Relaxed structures from a DFT study of the gas-phase ligand exchange Cu(P(CH3)3)Cp + AlH3 → CuH(P(CH3)3) + AlH2Cp

They can include metastable forms and fragments. Learned potentials proposed many of the starting structures.

A free molecule (8 C, 1 Cu, 14 H and 1 P atoms, singlet), relaxed in ωB97X-D3(BJ):
24
pbc="F F F"
Cu -0.288 -0.252 0.737
C 2.208 0.078 -1.487
H 2.509 0.437 -2.483
H 2.404 -1.001 -1.414
H 2.811 0.585 -0.719
P 0.442 0.39 -1.165
C -0.357 -0.359 -2.622
H 0.073 0.022 -3.562
H -0.233 -1.451 -2.581
H -1.434 -0.138 -2.598
C 0.293 2.173 -1.515
H 0.84 2.739 -0.748
H -0.766 2.465 -1.46
H 0.691 2.426 -2.509
C 0.199 -0.684 2.864
H 1.193 -0.58 3.301
C -0.334 -1.864 2.268
H 0.179 -2.821 2.169
C -1.67 -1.584 1.856
H -2.358 -2.29 1.389
C -1.962 -0.231 2.198
H -2.913 0.279 2.039
C -0.807 0.325 2.821
H -0.719 1.336 3.221

A free molecule (3 C, 1 Cu, 10 H and 1 P atoms, singlet), relaxed in ωB97X-D3(BJ):
15
pbc="F F F"
Cu 0.083 0.644 2.451
C -0.555 1.388 -0.828
H 0.112 2.258 -0.743
H -1.568 1.707 -0.541
H -0.565 1.037 -1.871
P 0.01 0.081 0.308
C -1.089 -1.313 -0.099
H -0.771 -2.204 0.461
H -1.075 -1.535 -1.177
H -2.117 -1.068 0.208
C 1.599 -0.43 -0.422
H 2.325 0.39 -0.326
H 1.487 -0.695 -1.484
H 1.991 -1.297 0.13
H 0.133 1.038 3.934

An intermediate (1 Al, 8 C, 1 Cu, 17 H and 1 P atoms, singlet), relaxed in ωB97X-D3(BJ):
28
pbc="F F F"
Cu -0.476 0.146 0.224
C 1.887 -0.238 -2.059
H 2.5 0.16 -2.882
H 1.245 -1.049 -2.431
H 2.545 -0.661 -1.285
P 0.84 1.052 -1.316
C -0.002 1.776 -2.758
H 0.717 2.101 -3.525
H -0.682 1.026 -3.188
H -0.606 2.637 -2.437
C 2.039 2.345 -0.858
H 2.687 1.973 -0.051
H 1.501 3.229 -0.484
H 2.662 2.639 -1.717
C -0.159 0.03 2.413
H 0.56 0.853 2.461
C 0.124 -1.282 1.989
H 1.089 -1.665 1.651
C -1.058 -2.085 2.211
H -1.035 -3.176 2.32
C -2.033 -1.221 2.826
H -3.041 -1.524 3.116
C -1.504 0.058 2.912
H -2.021 0.944 3.285
Al -1.817 -2.094 0.227
H -3.266 -2.76 0.218
H -1.987 -0.452 -0.129
H -0.71 -2.762 -0.734

An intermediate (1 Al, 8 C, 1 Cu, 17 H and 1 P atoms, singlet), relaxed in ωB97X-D3(BJ):
28
pbc="F F F"
Cu -0.321 0.252 0.315
C 2.644 1.151 -1.317
H 3.117 1.314 -2.298
H 3.151 0.32 -0.805
H 2.766 2.055 -0.703
P 0.872 0.764 -1.485
C 0.866 -0.634 -2.649
H 1.409 -0.393 -3.576
H 1.331 -1.508 -2.17
H -0.174 -0.899 -2.886
C 0.254 2.145 -2.498
H 0.302 3.077 -1.918
H -0.799 1.957 -2.754
H 0.84 2.261 -3.422
C 0.403 -0.134 2.373
H 1.376 0.347 2.239
C 0.055 -1.421 1.92
H 0.697 -2.118 1.378
C -1.266 -1.727 2.425
H -1.643 -2.749 2.547
C -1.67 -0.603 3.23
H -2.626 -0.519 3.75
C -0.681 0.368 3.168
H -0.72 1.355 3.631
Al -2.387 -1.308 0.671
H -3.944 -1.362 1.015
H -1.871 -2.284 -0.501
H -1.982 0.294 0.319
